Relaxed structures from a DFT study of the reaction AlCl3(g) → AlCl2* + Cl* (dissociative adsorption; AlCl2 goes to the N atom and Cl to the Al atom) at two bonded surface atoms (bare Al and bare N) on clean AlN(10-10)

They can include metastable forms and reference structures, such as a clean host or a free molecule. Learned potentials proposed many of the starting structures, and made any amorphous part.

A slab (Al49Cl3H16N48), relaxed in r2SCAN+rVV10 with the first 48 atoms held:
116
Lattice="12.4152 0 0 0 9.9456 0 0 0 25" pbc="T T F"
H 0 4.48 6
H 3.104 4.48 6
H 6.208 4.48 6
H 9.311 4.48 6
H 0 9.453 6
H 3.104 9.453 6
H 6.208 9.453 6
H 9.311 9.453 6
H 0 2.213 6.542
H 3.104 2.213 6.542
H 6.208 2.213 6.542
H 9.311 2.213 6.542
H 0 7.186 6.542
H 3.104 7.186 6.542
H 6.208 7.186 6.542
H 9.311 7.186 6.542
Al 0 0 7.501
Al 3.104 0 7.501
Al 6.208 0 7.501
Al 9.311 0 7.501
N 0 1.898 7.501
N 3.104 1.898 7.501
N 6.208 1.898 7.501
N 9.311 1.898 7.501
Al 0 4.973 7.501
Al 3.104 4.973 7.501
Al 6.208 4.973 7.501
Al 9.311 4.973 7.501
N 0 6.871 7.501
N 3.104 6.871 7.501
N 6.208 6.871 7.501
N 9.311 6.871 7.501
Al 1.552 2.486 8.397
Al 4.656 2.486 8.397
Al 7.76 2.486 8.397
Al 10.863 2.486 8.397
N 1.552 4.385 8.397
N 4.656 4.385 8.397
N 7.76 4.385 8.397
N 10.863 4.385 8.397
Al 1.552 7.459 8.397
Al 4.656 7.459 8.397
Al 7.76 7.459 8.397
Al 10.863 7.459 8.397
N 1.552 9.357 8.397
N 4.656 9.357 8.397
N 7.76 9.357 8.397
N 10.863 9.357 8.397
N 1.562 1.877 10.19
N 4.662 1.88 10.182
N 7.753 1.88 10.182
N 10.853 1.877 10.19
Al 1.553 4.937 10.201
Al 4.649 4.932 10.193
Al 7.767 4.932 10.193
Al 10.862 4.937 10.201
N 4.644 6.84 10.166
N 7.771 6.84 10.166
N 1.556 6.857 10.189
N 10.859 6.857 10.189
Al 1.557 9.914 10.214
Al 4.631 9.928 10.156
Al 7.784 9.928 10.156
Al 10.858 9.914 10.214
Al 6.208 7.403 11.011
N 6.207 9.296 10.95
Al 0 2.479 11.059
Al 3.122 2.487 11.084
Al 6.208 2.515 11.078
Al 9.293 2.487 11.084
N 0 4.368 11.088
N 3.103 4.374 11.091
N 6.208 4.381 11.067
N 9.313 4.375 11.091
Al 0 7.458 11.056
Al 3.115 7.451 11.062
Al 9.3 7.451 11.063
N 0 9.343 11.109
N 3.131 9.341 11.123
N 9.284 9.341 11.123
Al 6.207 9.944 12.631
N 6.208 6.808 12.823
N 0 1.854 12.906
N 3.127 1.857 12.906
N 6.208 1.856 12.881
N 9.288 1.858 12.906
Al 6.208 4.892 12.942
N 0 6.834 12.893
N 3.134 6.851 12.913
N 9.28 6.851 12.914
Al 0 4.924 12.96
Al 3.126 4.918 12.966
Al 9.289 4.919 12.966
Al 0 9.9 12.991
Al 3.132 9.92 12.992
Al 9.282 9.921 12.991
Al 1.566 2.595 13.54
Al 10.849 2.595 13.54
Al 1.56 7.56 13.541
Al 10.855 7.56 13.541
Al 4.712 7.502 13.583
Al 7.703 7.502 13.587
Al 4.663 2.561 13.745
Al 7.752 2.561 13.746
N 4.665 4.347 13.721
N 7.75 4.347 13.72
N 1.558 4.35 13.717
N 10.857 4.351 13.717
N 1.579 9.311 13.746
N 4.812 9.32 13.73
N 7.603 9.321 13.728
N 10.836 9.312 13.746
Al 6.208 9.782 15.066
Cl 4.651 1.498 15.835
Cl 7.766 1.503 15.834
Cl 6.218 7.835 16.125

A slab (Al49Cl3H16N48), relaxed in r2SCAN+rVV10 with the first 48 atoms held:
116
Lattice="12.4152 0 0 0 9.9456 0 0 0 25" pbc="T T F"
H 0 4.48 6
H 3.104 4.48 6
H 6.208 4.48 6
H 9.311 4.48 6
H 0 9.453 6
H 3.104 9.453 6
H 6.208 9.453 6
H 9.311 9.453 6
H 0 2.213 6.542
H 3.104 2.213 6.542
H 6.208 2.213 6.542
H 9.311 2.213 6.542
H 0 7.186 6.542
H 3.104 7.186 6.542
H 6.208 7.186 6.542
H 9.311 7.186 6.542
Al 0 0 7.501
Al 3.104 0 7.501
Al 6.208 0 7.501
Al 9.311 0 7.501
N 0 1.898 7.501
N 3.104 1.898 7.501
N 6.208 1.898 7.501
N 9.311 1.898 7.501
Al 0 4.973 7.501
Al 3.104 4.973 7.501
Al 6.208 4.973 7.501
Al 9.311 4.973 7.501
N 0 6.871 7.501
N 3.104 6.871 7.501
N 6.208 6.871 7.501
N 9.311 6.871 7.501
Al 1.552 2.486 8.397
Al 4.656 2.486 8.397
Al 7.76 2.486 8.397
Al 10.863 2.486 8.397
N 1.552 4.385 8.397
N 4.656 4.385 8.397
N 7.76 4.385 8.397
N 10.863 4.385 8.397
Al 1.552 7.459 8.397
Al 4.656 7.459 8.397
Al 7.76 7.459 8.397
Al 10.863 7.459 8.397
N 1.552 9.357 8.397
N 4.656 9.357 8.397
N 7.76 9.357 8.397
N 10.863 9.357 8.397
N 1.549 1.876 10.174
N 4.659 1.877 10.175
N 7.754 1.883 10.186
N 10.868 1.883 10.185
Al 1.536 4.944 10.164
Al 4.672 4.944 10.164
Al 7.754 4.932 10.215
Al 10.869 4.931 10.215
N 7.755 6.844 10.189
N 10.868 6.844 10.189
N 1.552 6.85 10.174
N 4.656 6.85 10.174
Al 1.545 9.92 10.191
Al 4.663 9.92 10.191
Al 7.759 9.913 10.199
Al 10.864 9.913 10.198
N 3.104 4.34 10.981
Al 3.104 7.499 11.018
Al 3.103 2.446 11.069
Al 0.014 2.478 11.068
Al 6.194 2.478 11.068
Al 9.312 2.477 11.06
N 0.028 4.37 11.124
N 6.181 4.37 11.123
N 9.312 4.363 11.107
Al 0.007 7.452 11.063
Al 6.201 7.453 11.063
Al 9.312 7.452 11.058
N -0.001 9.336 11.086
N 6.208 9.337 11.087
N 9.311 9.339 11.087
N 3.104 9.366 11.068
Al 3.104 4.979 12.685
N 3.104 6.848 12.815
N 0.005 1.866 12.883
N 3.102 1.865 12.886
N 6.201 1.867 12.888
N 9.312 1.855 12.902
N 0.028 6.808 12.915
N 6.18 6.81 12.915
N 9.312 6.815 12.899
Al 3.103 9.917 12.946
Al 0.047 4.912 12.999
Al 6.162 4.915 12.996
Al 9.312 4.915 12.985
Al 0.001 9.901 12.955
Al 6.206 9.901 12.956
Al 9.312 9.891 12.963
Al 7.752 2.583 13.55
Al 7.75 7.552 13.541
Al 10.874 7.551 13.542
Al 10.872 2.582 13.551
Al 1.577 7.575 13.558
Al 4.63 7.576 13.557
Al 1.541 2.468 13.712
Al 4.661 2.473 13.706
N 1.714 4.348 13.741
N 7.732 4.339 13.743
N 10.892 4.338 13.743
N 4.497 4.351 13.736
N 1.556 9.324 13.705
N 4.651 9.324 13.707
N 7.756 9.303 13.716
N 10.867 9.303 13.715
Al 3.107 4.28 15.108
Cl 1.507 2.451 15.947
Cl 4.631 2.476 15.954
Cl 3.101 6.101 16.249

A slab (Al49Cl3H16N48), relaxed in r2SCAN+rVV10 with the first 48 atoms held:
116
Lattice="12.4152 0 0 0 9.9456 0 0 0 25" pbc="T T F"
H 0 4.48 6
H 3.104 4.48 6
H 6.208 4.48 6
H 9.311 4.48 6
H 0 9.453 6
H 3.104 9.453 6
H 6.208 9.453 6
H 9.311 9.453 6
H 0 2.213 6.542
H 3.104 2.213 6.542
H 6.208 2.213 6.542
H 9.311 2.213 6.542
H 0 7.186 6.542
H 3.104 7.186 6.542
H 6.208 7.186 6.542
H 9.311 7.186 6.542
Al 0 0 7.501
Al 3.104 0 7.501
Al 6.208 0 7.501
Al 9.311 0 7.501
N 0 1.898 7.501
N 3.104 1.898 7.501
N 6.208 1.898 7.501
N 9.311 1.898 7.501
Al 0 4.973 7.501
Al 3.104 4.973 7.501
Al 6.208 4.973 7.501
Al 9.311 4.973 7.501
N 0 6.871 7.501
N 3.104 6.871 7.501
N 6.208 6.871 7.501
N 9.311 6.871 7.501
Al 1.552 2.486 8.397
Al 4.656 2.486 8.397
Al 7.76 2.486 8.397
Al 10.863 2.486 8.397
N 1.552 4.385 8.397
N 4.656 4.385 8.397
N 7.76 4.385 8.397
N 10.863 4.385 8.397
Al 1.552 7.459 8.397
Al 4.656 7.459 8.397
Al 7.76 7.459 8.397
Al 10.863 7.459 8.397
N 1.552 9.357 8.397
N 4.656 9.357 8.397
N 7.76 9.357 8.397
N 10.863 9.357 8.397
N 1.558 1.884 10.189
N 4.641 1.871 10.16
N 7.771 1.875 10.165
N 10.861 1.885 10.188
Al 1.561 4.936 10.219
Al 4.636 4.948 10.17
Al 10.856 4.935 10.221
Al 7.771 4.951 10.17
N 1.563 6.846 10.193
N 4.653 6.846 10.171
N 10.86 6.845 10.192
N 7.763 6.85 10.173
Al 1.554 9.911 10.199
Al 4.645 9.91 10.188
Al 7.766 9.913 10.186
Al 10.866 9.911 10.198
Al 6.196 2.449 11.009
N 6.208 4.341 11.002
Al 6.198 7.482 11.029
N 6.211 9.35 11.046
Al 0.005 2.482 11.06
Al 3.12 2.476 11.078
Al 9.304 2.483 11.053
N 3.132 4.367 11.133
N 9.274 4.372 11.147
N 12.413 4.367 11.112
Al 0.007 7.451 11.063
Al 3.124 7.452 11.092
Al 9.306 7.452 11.062
N -0.001 9.339 11.087
N 3.1 9.339 11.081
N 9.313 9.34 11.088
Al 6.187 4.963 12.723
N 6.2 1.85 12.786
N 6.218 6.833 12.811
N 0 1.857 12.897
N 3.127 1.869 12.907
N 9.295 1.882 12.899
N 0.001 6.822 12.908
N 3.145 6.817 12.927
N 9.283 6.815 12.926
Al 6.189 9.898 12.905
Al 0.002 4.922 12.994
Al 3.143 4.927 13.014
Al 9.267 4.925 13.034
Al 0.005 9.893 12.96
Al 3.119 9.891 12.952
Al 9.308 9.907 12.952
Al 7.704 2.516 13.531
Al 1.566 2.579 13.548
Al 10.863 2.589 13.55
Al 1.577 7.555 13.547
Al 7.727 7.603 13.524
Al 10.858 7.564 13.549
Al 4.699 2.458 13.694
Al 4.699 7.543 13.724
N 1.558 9.31 13.712
N 4.668 9.322 13.674
N 10.857 9.318 13.714
N 7.746 9.351 13.696
N 1.574 4.333 13.751
N 4.792 4.328 13.783
N 7.581 4.321 13.844
N 10.836 4.341 13.757
Al 6.111 4.492 15.237
Cl 5.368 2.224 15.819
Cl 5.176 6.678 15.769
Cl 7.249 4.587 17.05
